Relaxed surfaces of BaMnO3 (P63/mmc)

Miller indices refer to the conventional cell with roughly a = 5.6 Å, c = 9.2 Å. A slab's termination, or an adsorbate's site, needn't be the most stable one. Unless it was free, the lattice is the bulk crystal's, which may come from another functional.

A (10-10) slab (12 Ba, 12 Mn and 36 O atoms), relaxed in r2SCAN:
60
Lattice="5.6368 0 0 0 9.1966 0 0 0 30.4449" pbc="T T F"
O 2.818 4.534 8.053
Ba 0 4.985 8.052
O 1.606 6.873 8.914
O 4.031 6.873 8.914
Mn 2.818 5.568 9.498
Ba 2.818 2.298 9.564
O 0 2.326 9.682
Mn 2.818 8.037 9.753
O 1.46 0.01 10.299
O 4.177 0.01 10.299
O 1.387 4.58 10.361
O 4.25 4.58 10.361
Mn 0 1.013 11.057
Mn 0 3.546 11.145
O 2.818 6.913 11.116
Ba 0 6.927 11.186
O 1.234 2.266 11.813
O 4.403 2.266 11.813
O 0 9.179 12.743
Ba 2.818 0.051 12.81
O 0 4.572 12.8
Ba 2.818 4.609 12.796
O 1.226 6.885 13.712
O 4.41 6.885 13.712
Ba 0 2.291 14.389
Mn 0 5.624 14.415
Mn 0 8.155 14.4
O 2.818 2.304 14.612
O 1.412 4.596 15.236
O 4.225 4.596 15.236
O 1.407 9.194 15.209
O 4.23 9.194 15.209
O 0 6.902 15.833
Mn 2.818 1.026 16.03
Mn 2.818 3.557 16.045
Ba 2.818 6.889 16.056
O 1.592 2.286 16.733
O 4.045 2.286 16.733
Ba 0 0.011 17.648
Ba 0 4.65 17.635
O 2.818 9.17 17.645
O 2.818 4.581 17.702
O 1.584 6.864 18.632
O 4.052 6.864 18.632
O 0 2.315 19.329
Ba 2.818 2.329 19.259
Mn 2.818 8.144 19.3
Mn 2.818 5.611 19.388
O 1.359 4.609 20.146
O 4.278 4.609 20.146
O 1.431 9.178 20.084
O 4.205 9.178 20.084
Mn 0 3.438 20.692
O 2.818 6.924 20.763
Mn 0 0.97 20.947
Ba 0 6.897 20.881
O 1.212 2.275 21.531
O 4.424 2.275 21.531
Ba 2.818 0.387 22.393
O 0 9.132 22.392

A (10-10) slab (12 Ba, 12 Mn and 36 O atoms), relaxed in r2SCAN with the first 20 atoms held:
60
Lattice="5.6368 0 0 0 9.1966 0 0 0 29.5262" pbc="T T F"
O 0 0 12.782
Ba 2.818 0 12.782
O 0 4.598 12.782
Ba 2.818 4.598 12.782
O 1.227 6.897 13.7
O 4.41 6.897 13.7
Ba 0 2.299 14.409
Mn 0 5.632 14.409
Mn 0 8.163 14.409
O 2.818 2.299 14.619
O 1.409 0 15.222
O 4.228 0 15.222
O 1.409 4.598 15.222
O 4.228 4.598 15.222
O 0 6.897 15.826
Mn 2.818 1.034 16.036
Mn 2.818 3.564 16.036
Ba 2.818 6.897 16.036
O 1.591 2.299 16.745
O 4.046 2.299 16.745
O 2.818 0.076 8.06
O 2.818 4.522 8.06
Ba 0 4.821 8.082
Ba 0 8.974 8.082
O 1.556 6.897 8.79
O 4.081 6.897 8.79
Mn 2.818 5.632 9.493
Mn 2.818 8.163 9.494
Ba 2.818 2.299 9.564
O 0 2.299 9.661
O 1.376 4.608 10.348
O 4.261 4.608 10.348
O 1.376 9.186 10.348
O 4.261 9.186 10.348
O 2.818 6.897 10.971
Mn 0 1.031 11.147
Mn 0 3.567 11.147
Ba 0 6.897 11.218
O 1.233 2.299 11.838
O 4.404 2.299 11.838
Ba 0 4.671 17.604
Ba 0 9.123 17.604
O 2.818 0.003 17.67
O 2.818 4.596 17.67
O 1.583 6.898 18.613
O 4.053 6.898 18.613
O 0 2.299 19.296
Ba 2.818 2.299 19.339
Mn 2.818 5.629 19.344
Mn 2.818 8.165 19.345
O 1.352 4.649 20.1
O 4.285 4.649 20.1
O 1.352 9.146 20.101
O 4.285 9.146 20.101
Mn 0 1.108 20.679
Mn 0 3.49 20.679
O 2.818 6.897 20.718
Ba 0 6.897 20.869
O 1.181 2.299 21.427
O 4.456 2.299 21.427

A (10-12) slab (16 Ba, 16 Mn and 48 O atoms), relaxed in r2SCAN:
80
Lattice="5.6368 0 0 0 13.4126 0 0 0 29.1887" pbc="T T F"
O 2.841 1.309 7.517
O 4.38 8.061 8.138
Mn 2.86 2.837 8.165
O 1.621 4.117 8.55
O 4.121 4.098 8.549
Ba 0.027 10.24 9.03
O 2.907 10.079 9.145
Mn 3.138 8.178 9.322
Ba 0.069 6.162 9.39
O 2.872 6.33 9.633
O 0.001 12.921 9.639
Ba 2.841 13.083 9.675
O 2.862 2.46 9.945
Mn 2.876 4.48 9.927
Ba 0.042 2.32 10.117
O 1.597 8.564 10.555
O 4.128 8.594 10.749
Mn 2.782 9.943 11.053
O 1.459 4.513 11.237
O 4.286 4.519 11.208
O 1.412 11.213 11.215
O 4.222 11.237 11.255
Mn 5.636 12.531 11.412
O 1.252 0.498 11.862
O 4.424 0.51 11.869
Ba 2.814 6.708 12.374
Mn 0.03 4.649 12.539
O 0.018 6.545 12.5
O 0.031 2.753 12.873
O 2.777 9.472 12.931
Ba 5.635 9.479 12.945
Ba 2.848 2.77 12.953
Mn 0.028 0.833 13.283
O 0.02 12.382 13.388
Ba 2.835 12.221 13.498
O 4.421 4.989 13.932
O 1.237 5.001 13.962
Mn 5.634 6.379 14.387
O 1.437 0.975 14.59
O 4.255 0.977 14.598
O 1.403 7.684 14.609
O 4.221 7.681 14.579
Mn 2.815 8.985 14.801
O 4.055 10.364 15.227
O 1.603 10.376 15.256
Ba 0.017 3.144 15.69
O 2.839 2.983 15.8
Mn 2.846 1.119 15.906
Ba 2.817 5.886 16.244
Ba 0.029 12.595 16.235
O 5.596 5.892 16.257
O 2.849 12.612 16.315
Mn 2.848 10.716 16.649
O 2.836 8.82 16.688
Ba 5.632 8.657 16.814
O 1.605 1.442 17.319
O 4.071 1.454 17.327
Mn 2.817 2.834 17.776
O 1.403 4.127 17.933
O 4.23 4.152 17.973
O 1.467 10.845 17.98
O 4.278 10.851 17.951
Mn 5.6 5.422 18.135
O 1.309 6.771 18.44
O 4.416 6.801 18.633
Ba 2.861 13.045 19.071
O 0.044 12.904 19.243
Mn 0.058 10.884 19.261
Ba 0.023 2.282 19.514
O 2.818 2.444 19.549
O 0.053 9.035 19.555
Ba 2.887 9.202 19.798
Mn 0.319 7.187 19.866
O 0.088 5.286 20.043
Ba 2.845 5.125 20.158
O 4.438 11.248 20.638
O 1.301 11.266 20.64
O 1.562 7.304 21.05
Mn 0.041 12.527 21.023
O 0.021 0.643 21.671

A (20-21) slab (20 Ba, 20 Mn and 60 O atoms), relaxed in r2SCAN with the first 34 atoms held:
100
Lattice="5.6368 0 0 2.8184 19.03 0 0 0 27.9889" pbc="T T F"
Mn 5.637 11.499 12.156
O 4.41 10.095 12.517
O 6.864 10.095 12.517
Ba 5.637 0.553 12.618
O 2.818 0.499 12.821
Ba 2.818 7.637 12.815
O 5.637 7.637 12.815
O 2.818 14.775 12.808
O 4.228 17.152 12.815
O 7.046 17.152 12.815
Ba 5.637 14.721 13.011
O 1.227 5.179 13.113
O 4.41 5.179 13.113
Mn 5.637 3.774 13.473
Mn 5.637 17.942 13.867
O 1.409 2.566 13.994
O 4.228 2.566 13.994
Ba 2.818 12.081 13.994
O 5.637 12.081 13.994
Mn 5.637 6.22 14.122
Mn 2.818 1.358 14.516
O 4.41 18.983 14.876
O 6.864 18.983 14.876
Ba 5.637 9.441 14.977
O 5.637 4.634 15.167
O 1.409 7.011 15.174
O 4.228 7.011 15.174
O 2.818 9.388 15.181
Ba 2.818 16.526 15.174
O 5.637 16.526 15.174
Ba 2.818 4.58 15.371
O 4.41 14.068 15.472
O 6.864 14.068 15.472
Mn 5.637 12.663 15.832
Ba 2.798 1.741 7.96
O 5.698 1.636 8.093
Ba 5.633 8.421 8.137
O 2.818 8.862 8.25
O 4.405 18.473 8.334
O 1.602 6.386 8.489
O 4.025 6.384 8.486
Mn 2.8 5.048 8.985
O 4.158 3.74 9.196
O 1.459 3.763 9.187
Mn 0.294 0.144 9.268
Mn 2.819 7.506 9.389
O 2.823 13.197 9.393
Ba 5.635 13.536 9.474
Mn 5.58 2.602 9.7
O 4.392 1.168 10.086
O 1.284 1.288 10.222
Ba 2.818 10.673 10.297
O 5.636 10.648 10.408
O 1.376 8.242 10.469
O 4.259 8.241 10.468
Ba 5.682 17.662 10.503
O 2.837 17.797 10.478
O 2.815 5.772 10.597
Ba 5.632 5.761 10.67
O 4.08 15.298 10.738
O 7.213 15.313 10.723
Mn 2.822 13.894 11.048
Mn 5.637 9.048 11.505
O 5.604 3.202 11.607
O 4.254 12.704 11.637
O 7.015 12.709 11.633
Ba 2.817 3.136 11.664
Mn 2.832 16.319 11.748
Mn 2.832 7.846 16.243
Ba 5.636 2.041 16.316
O 2.784 1.927 16.391
O 4.246 11.465 16.354
O 7.023 11.46 16.358
Mn 5.638 15.107 16.524
Mn 2.822 10.267 16.941
O 1.576 8.855 17.267
O 4.081 8.869 17.253
Ba 5.63 18.345 17.401
O 2.812 18.374 17.378
O 2.836 6.377 17.507
Ba 5.682 6.514 17.488
O 5.637 13.494 17.543
O 4.181 15.888 17.524
O 7.093 15.885 17.521
Ba 2.818 13.472 17.662
O 4.102 3.863 17.759
O 1.571 3.983 17.895
Mn 2.76 2.547 18.278
Mn 2.819 16.849 18.39
Ba 5.635 10.645 18.534
O 2.823 10.978 18.593
Mn 3.111 5.003 18.717
O 1.336 1.425 18.789
O 4.269 1.4 18.797
Mn 5.613 0.133 19.026
O 3.989 17.811 19.428
O 7.266 17.806 19.423
O 4.404 5.705 19.65
O 2.878 3.517 19.889
Ba 5.616 3.427 20.042

A (20-23) slab (24 Ba, 24 Mn and 72 O atoms), relaxed in r2SCAN with the first 56 atoms held:
120
Lattice="5.6368 0 0 2.8184 23.5114 0 0 0 29.1664" pbc="T T F"
Mn 2.818 5.372 12.348
O 1.591 9.566 12.432
O 4.046 9.566 12.432
Ba 2.818 21.256 12.515
Ba 2.818 0.557 12.674
O 5.637 0.557 12.674
O 2.818 3.5 12.668
Mn 2.818 10.997 12.666
O 4.228 12.312 12.674
O 7.046 12.312 12.674
Mn 5.637 13.628 12.681
O 5.637 21.125 12.679
Ba 5.637 3.369 12.833
O 4.41 15.059 12.915
O 6.864 15.059 12.915
Mn 5.637 19.253 13
O 1.409 5.674 13.628
O 4.228 5.674 13.628
Ba 2.818 17.43 13.628
O 5.637 17.43 13.628
Mn 5.637 15.607 14.257
O 4.41 19.801 14.342
O 6.864 19.801 14.342
Ba 2.818 7.98 14.424
Mn 5.637 0.352 14.591
O 5.637 7.849 14.589
O 2.818 10.792 14.583
Ba 5.637 10.792 14.583
O 5.637 13.735 14.578
Mn 5.637 21.232 14.576
O 4.228 22.548 14.583
O 7.046 22.548 14.583
Ba 2.818 13.604 14.742
O 1.227 1.783 14.825
O 4.41 1.783 14.825
Mn 5.637 5.977 14.909
Ba 2.818 4.154 15.538
O 5.637 4.154 15.538
O 4.228 15.91 15.538
O 7.046 15.91 15.538
Mn 5.637 2.331 16.167
O 1.227 6.525 16.251
O 4.41 6.525 16.251
Ba 5.637 18.215 16.334
O 5.637 0.459 16.487
Mn 5.637 7.956 16.485
O 1.409 9.272 16.493
O 4.228 9.272 16.493
Mn 2.818 10.587 16.5
O 2.818 18.084 16.498
Ba 2.818 21.027 16.493
O 5.637 21.027 16.493
Ba 2.818 0.328 16.652
O 1.591 12.018 16.734
O 4.046 12.018 16.734
Mn 2.818 16.212 16.819
O 6.866 21.978 8.167
O 2.794 15.217 8.478
Ba 2.818 0.709 8.716
O 5.557 0.559 8.819
Mn 2.791 16.816 8.914
O 4.035 18.136 9.111
O 7.172 18.12 9.121
Mn 8.147 22.26 9.303
Ba 5.586 20.256 9.659
O 2.785 20.478 9.873
O 1.359 8.685 9.982
Mn 2.787 18.69 10.429
O 4.044 22.854 10.455
Ba 5.643 10.991 10.648
O 7.156 22.917 10.632
Mn 5.68 0.815 10.685
O 1.468 2.057 10.668
O 4.17 2.085 10.664
O 2.8 10.866 10.743
O 2.797 16.695 10.73
O 5.638 13.753 10.849
Ba 2.812 13.877 10.846
Mn 2.831 3.378 10.903
Ba 5.617 16.569 10.917
O 1.608 4.776 11.037
O 4.031 4.776 11.036
Mn 2.606 8.965 11.134
Ba 5.653 6.97 11.539
O 2.847 7.186 11.731
O 4.208 18.913 11.717
O 7.019 18.921 11.701
O 4.211 2.666 17.446
O 2.846 14.365 17.428
Ba 5.632 14.441 17.424
O 1.384 2.658 17.462
Mn 2.603 12.613 18.043
O 4.07 16.746 18.177
O 7.207 16.758 18.174
Ba 5.62 5.005 18.254
Ba 2.813 7.693 18.314
O 5.639 7.83 18.323
O 2.801 4.875 18.436
O 2.801 10.704 18.424
O 4.265 19.494 18.421
O 7.027 19.521 18.439
Mn 5.674 20.817 18.421
Ba 5.645 10.565 18.526
Mn 2.833 18.158 18.456
O 4.331 22.206 18.542
Mn 2.79 2.877 18.741
O 6.868 22.253 18.697
O 6.988 12.892 19.189
O 2.792 1.09 19.293
Ba 5.593 1.278 19.499
Mn 5.34 22.815 19.883
O 1.54 3.447 20.046
O 4.041 3.43 20.053
Ba 5.638 17.832 20.052
Mn 2.799 4.751 20.251
O 2.829 18.164 20.262
O 5.569 20.962 20.331
Ba 2.803 20.812 20.437
O 2.811 6.35 20.69
O 4.119 23.118 21.051
